Relaxed surfaces of Zr4TaN4 (I4/m)

Miller indices refer to the conventional cell with roughly a = 7.1 Å, c = 4.7 Å. A slab's termination, or an adsorbate's site, needn't be the most stable one. Unless it was free, the lattice is the bulk crystal's, which may come from another functional.

A (001) slab (16 N, 4 Ta and 16 Zr atoms), relaxed in RPBE:
36
Lattice="7.1406 0 0 0 7.1406 0 0 0 22.0128" pbc="T T F"
N 5.034 0.713 7.428
N 0.713 2.107 7.428
N 6.428 5.034 7.428
N 2.107 6.428 7.428
Ta 0 0 7.629
Zr 2.793 1.353 7.603
Zr 5.787 2.793 7.603
Zr 1.353 4.347 7.603
Zr 4.347 5.787 7.603
N 2.885 1.467 9.822
N 5.674 2.885 9.822
Ta 3.57 3.57 9.815
N 1.467 4.256 9.822
N 4.256 5.674 9.822
Zr 5.004 0.704 9.866
Zr 0.704 2.137 9.866
Zr 6.437 5.004 9.866
Zr 2.137 6.437 9.866
Zr 2.866 1.433 12.147
Zr 5.707 2.866 12.147
Zr 1.433 4.274 12.147
Zr 4.274 5.707 12.147
Ta 0 0 12.198
N 5.037 0.686 12.191
N 0.686 2.103 12.191
N 6.455 5.037 12.191
N 2.103 6.455 12.191
Zr 4.924 0.777 14.41
Zr 0.777 2.217 14.41
Ta 3.57 3.57 14.384
Zr 6.363 4.924 14.41
Zr 2.217 6.363 14.41
N 2.858 1.464 14.585
N 5.677 2.858 14.585
N 1.464 4.283 14.585
N 4.283 5.677 14.585

A (001) slab with H added as an adsorbate (1 H, 16 N, 4 Ta and 16 Zr atoms), relaxed in RPBE with the first 18 atoms held:
37
Lattice="7.1406 0 0 0 7.1406 0 0 0 22.0128" pbc="T T F"
N 5.034 0.713 6.178
N 0.713 2.107 6.178
N 6.428 5.034 6.178
N 2.107 6.428 6.178
Ta 0 0 6.379
Zr 2.793 1.353 6.353
Zr 5.787 2.793 6.353
Zr 1.353 4.347 6.353
Zr 4.347 5.787 6.353
Zr 5.004 0.704 8.616
N 2.885 1.467 8.572
Zr 0.704 2.137 8.616
N 5.674 2.885 8.572
Ta 3.57 3.57 8.565
N 1.467 4.256 8.572
Zr 6.437 5.004 8.616
N 4.256 5.674 8.572
Zr 2.137 6.437 8.616
Ta -0.001 0 10.93
N 5.034 0.684 10.942
Zr 2.867 1.434 10.894
N 0.684 2.106 10.942
Zr 5.705 2.867 10.894
Zr 1.433 4.273 10.893
N 6.455 5.035 10.941
Zr 4.272 5.706 10.893
N 2.106 6.455 10.942
Ta 3.569 3.568 13.134
Zr 4.939 0.765 13.158
Zr 0.763 2.199 13.157
Zr 6.372 4.939 13.157
Zr 2.199 6.374 13.156
N 2.867 1.465 13.333
N 5.672 2.868 13.334
N 1.465 4.27 13.331
N 4.269 5.673 13.332
H 7.131 0 13.943

A (001) slab with H added as an adsorbate (1 H, 16 N, 4 Ta and 16 Zr atoms), relaxed in RPBE with the first 18 atoms held:
37
Lattice="7.1406 0 0 0 7.1406 0 0 0 22.0128" pbc="T T F"
N 5.034 0.713 6.178
N 0.713 2.107 6.178
N 6.428 5.034 6.178
N 2.107 6.428 6.178
Ta 0 0 6.379
Zr 2.793 1.353 6.353
Zr 5.787 2.793 6.353
Zr 1.353 4.347 6.353
Zr 4.347 5.787 6.353
Zr 5.004 0.704 8.616
N 2.885 1.467 8.572
Zr 0.704 2.137 8.616
N 5.674 2.885 8.572
Ta 3.57 3.57 8.565
N 1.467 4.256 8.572
Zr 6.437 5.004 8.616
N 4.256 5.674 8.572
Zr 2.137 6.437 8.616
Ta 0 0 10.943
N 5.033 0.684 10.937
Zr 2.869 1.436 10.891
N 0.684 2.108 10.937
Zr 5.705 2.869 10.891
Zr 1.436 4.272 10.891
N 6.456 5.033 10.937
Zr 4.272 5.705 10.891
N 2.108 6.456 10.937
H 0 0 13.067
Zr 4.921 0.77 13.15
Zr 0.77 2.219 13.15
Ta 3.57 3.57 13.147
Zr 6.371 4.921 13.15
Zr 2.219 6.371 13.15
N 2.861 1.474 13.335
N 5.667 2.861 13.335
N 1.474 4.28 13.335
N 4.28 5.667 13.335

A (001) slab with H added as an adsorbate (1 H, 16 N, 4 Ta and 16 Zr atoms), relaxed in RPBE with the first 18 atoms held:
37
Lattice="7.1406 0 0 0 7.1406 0 0 0 22.0128" pbc="T T F"
N 5.034 0.713 6.178
N 0.713 2.107 6.178
N 6.428 5.034 6.178
N 2.107 6.428 6.178
Ta 0 0 6.379
Zr 2.793 1.353 6.353
Zr 5.787 2.793 6.353
Zr 1.353 4.347 6.353
Zr 4.347 5.787 6.353
Zr 5.004 0.704 8.616
N 2.885 1.467 8.572
Zr 0.704 2.137 8.616
N 5.674 2.885 8.572
Ta 3.57 3.57 8.565
N 1.467 4.256 8.572
Zr 6.437 5.004 8.616
N 4.256 5.674 8.572
Zr 2.137 6.437 8.616
N 5.029 0.696 10.942
Zr 2.851 1.414 10.899
N 0.696 2.112 10.942
Zr 5.727 2.851 10.899
Zr 1.414 4.29 10.899
N 6.445 5.03 10.942
Zr 4.289 5.727 10.899
N 2.111 6.445 10.941
Ta 0 0 10.957
Zr 4.918 0.783 13.165
Zr 0.782 2.223 13.165
Zr 6.359 4.919 13.165
Zr 2.222 6.36 13.165
N 2.852 1.439 13.318
N 5.703 2.853 13.319
Ta 3.57 3.571 13.255
N 1.438 4.29 13.318
N 4.289 5.704 13.318
H 3.57 3.571 15.08

A (001) slab with OH added as an adsorbate (1 H, 16 N, 1 O, 4 Ta and 16 Zr atoms), relaxed in RPBE with the first 18 atoms held:
38
Lattice="7.1406 0 0 0 7.1406 0 0 0 22.0128" pbc="T T F"
N 5.034 0.713 6.178
N 0.713 2.107 6.178
N 6.428 5.034 6.178
N 2.107 6.428 6.178
Ta 0 0 6.379
Zr 2.793 1.353 6.353
Zr 5.787 2.793 6.353
Zr 1.353 4.347 6.353
Zr 4.347 5.787 6.353
Zr 5.004 0.704 8.616
N 2.885 1.467 8.572
Zr 0.704 2.137 8.616
N 5.674 2.885 8.572
Ta 3.57 3.57 8.565
N 1.467 4.256 8.572
Zr 6.437 5.004 8.616
N 4.256 5.674 8.572
Zr 2.137 6.437 8.616
N 5.038 0.685 10.932
Zr 2.854 1.425 10.898
N 0.672 2.11 10.924
Zr 5.7 2.879 10.897
Zr 1.433 4.28 10.884
Zr 4.272 5.708 10.907
N 6.449 5.033 10.968
N 2.111 6.446 10.965
Ta 0.007 7.12 10.983
Zr 4.869 0.807 13.134
Zr 0.767 2.229 13.119
Ta 3.575 3.567 13.119
N 1.497 4.224 13.225
Zr 2.153 6.341 13.249
N 5.667 2.892 13.327
Zr 6.404 4.979 13.254
N 4.267 5.7 13.329
N 2.825 1.475 13.356
O 0.505 6.084 14.817
H 0.102 6.904 15.156

A (001) slab with OH added as an adsorbate (1 H, 16 N, 1 O, 4 Ta and 16 Zr atoms), relaxed in RPBE with the first 18 atoms held:
38
Lattice="7.1406 0 0 0 7.1406 0 0 0 22.0128" pbc="T T F"
N 5.034 0.713 6.178
N 0.713 2.107 6.178
N 6.428 5.034 6.178
N 2.107 6.428 6.178
Ta 0 0 6.379
Zr 2.793 1.353 6.353
Zr 5.787 2.793 6.353
Zr 1.353 4.347 6.353
Zr 4.347 5.787 6.353
Zr 5.004 0.704 8.616
N 2.885 1.467 8.572
Zr 0.704 2.137 8.616
N 5.674 2.885 8.572
Ta 3.57 3.57 8.565
N 1.467 4.256 8.572
Zr 6.437 5.004 8.616
N 4.256 5.674 8.572
Zr 2.137 6.437 8.616
Ta 0 0 10.947
N 5.031 0.684 10.942
Zr 2.866 1.437 10.891
N 0.684 2.11 10.942
Zr 5.704 2.866 10.891
Zr 1.437 4.275 10.891
N 6.457 5.031 10.942
Zr 4.275 5.704 10.891
N 2.11 6.457 10.942
Ta 3.57 3.571 13.128
Zr 4.952 0.765 13.156
Zr 0.765 2.188 13.156
Zr 6.376 4.952 13.156
Zr 2.189 6.376 13.156
N 2.881 1.462 13.33
N 5.679 2.881 13.33
N 1.462 4.26 13.331
N 4.261 5.679 13.331
O 0.004 0.006 14.38
H 0.006 0.008 15.359

A (001) slab with OH added as an adsorbate (1 H, 16 N, 1 O, 4 Ta and 16 Zr atoms), relaxed in RPBE with the first 18 atoms held:
38
Lattice="7.1406 0 0 0 7.1406 0 0 0 22.0128" pbc="T T F"
N 5.034 0.713 6.178
N 0.713 2.107 6.178
N 6.428 5.034 6.178
N 2.107 6.428 6.178
Ta 0 0 6.379
Zr 2.793 1.353 6.353
Zr 5.787 2.793 6.353
Zr 1.353 4.347 6.353
Zr 4.347 5.787 6.353
Zr 5.004 0.704 8.616
N 2.885 1.467 8.572
Zr 0.704 2.137 8.616
N 5.674 2.885 8.572
Ta 3.57 3.57 8.565
N 1.467 4.256 8.572
Zr 6.437 5.004 8.616
N 4.256 5.674 8.572
Zr 2.137 6.437 8.616
N 5.035 0.682 10.937
Zr 2.859 1.445 10.907
Zr 5.724 2.853 10.903
Zr 1.431 4.251 10.903
N 6.468 5.034 10.927
Zr 4.282 5.699 10.895
N 2.105 6.453 10.942
Ta 0.018 0.035 10.989
N 0.696 2.105 10.968
Zr 4.924 0.772 13.14
Ta 3.588 3.561 13.122
Zr 6.357 4.9 13.132
Zr 2.246 6.332 13.146
N 2.887 1.443 13.296
N 5.67 2.847 13.312
N 1.469 4.278 13.322
N 4.301 5.668 13.34
Zr 0.797 2.205 13.443
O 0.66 1.755 15.41
H 0.001 1.875 16.106

A (001) slab with N added as an adsorbate (17 N, 4 Ta and 16 Zr atoms), relaxed in RPBE with the first 18 atoms held:
37
Lattice="7.1406 0 0 0 7.1406 0 0 0 22.0128" pbc="T T F"
N 5.034 0.713 6.178
N 0.713 2.107 6.178
N 6.428 5.034 6.178
N 2.107 6.428 6.178
Ta 0 0 6.379
Zr 2.793 1.353 6.353
Zr 5.787 2.793 6.353
Zr 1.353 4.347 6.353
Zr 4.347 5.787 6.353
Zr 5.004 0.704 8.616
N 2.885 1.467 8.572
Zr 0.704 2.137 8.616
N 5.674 2.885 8.572
Ta 3.57 3.57 8.565
N 1.467 4.256 8.572
Zr 6.437 5.004 8.616
N 4.256 5.674 8.572
Zr 2.137 6.437 8.616
N 5.046 0.679 10.928
Zr 2.888 1.45 10.891
N 0.678 2.094 10.928
Zr 5.691 2.888 10.891
Zr 1.45 4.252 10.891
N 6.462 5.046 10.928
Zr 4.252 5.691 10.891
N 2.094 6.462 10.928
Ta 0 0 11.019
Zr 4.978 0.754 13.121
Zr 0.753 2.162 13.121
Ta 3.57 3.571 13.102
Zr 6.387 4.979 13.121
Zr 2.162 6.388 13.121
N 0 0 13.286
N 2.856 1.475 13.322
N 5.666 2.857 13.322
N 1.475 4.284 13.322
N 4.284 5.666 13.322
